Relaxed structures: Fm-3m Pd(111) on I41md TaP(001)

5 cells of Pd(111) on 3 of TaP(001), with [1-21] along [1-10]; the film is strained by +2.2% and −1.7% in the plane and +0.0% along its normal. The learned potential PET-MAD placed the film on the substrate, for up to three pairs of terminations. DFT then relaxed up to 6 Å on each side of the interface, with the rest of the substrate held and the rest of the film rigid, and the same atoms of each slab alone.

The strained slab of Fm-3m Pd(111) alone (Pd30), relaxed in r2SCAN+rVV10:
30
Lattice="3.3177 3.3177 0 -6.6354 3.3177 0 0 0 25.6" pbc="T T F"
Pd 0.709 0.94 7.222
Pd -3.938 2.264 7.221
Pd -1.284 2.929 7.222
Pd 1.371 3.592 7.223
Pd -3.275 4.92 7.222
Pd -0.795 1.432 9.472
Pd 1.86 2.096 9.474
Pd -5.439 2.759 9.471
Pd -2.786 3.422 9.47
Pd -0.13 4.086 9.471
Pd -2.295 1.923 11.691
Pd 0.359 2.587 11.691
Pd 3.013 3.251 11.692
Pd -4.286 3.913 11.692
Pd -1.632 4.577 11.691
Pd 0.846 1.083 13.914
Pd -3.799 2.41 13.914
Pd -1.145 3.073 13.914
Pd 1.51 3.737 13.914
Pd -3.135 5.064 13.914
Pd -0.662 1.568 16.129
Pd 1.992 2.232 16.129
Pd -5.307 2.895 16.129
Pd -2.653 3.558 16.129
Pd 0.001 4.222 16.129
Pd -2.167 2.051 18.379
Pd 0.487 2.715 18.379
Pd 3.141 3.378 18.379
Pd -4.158 4.042 18.379
Pd -1.504 4.705 18.379
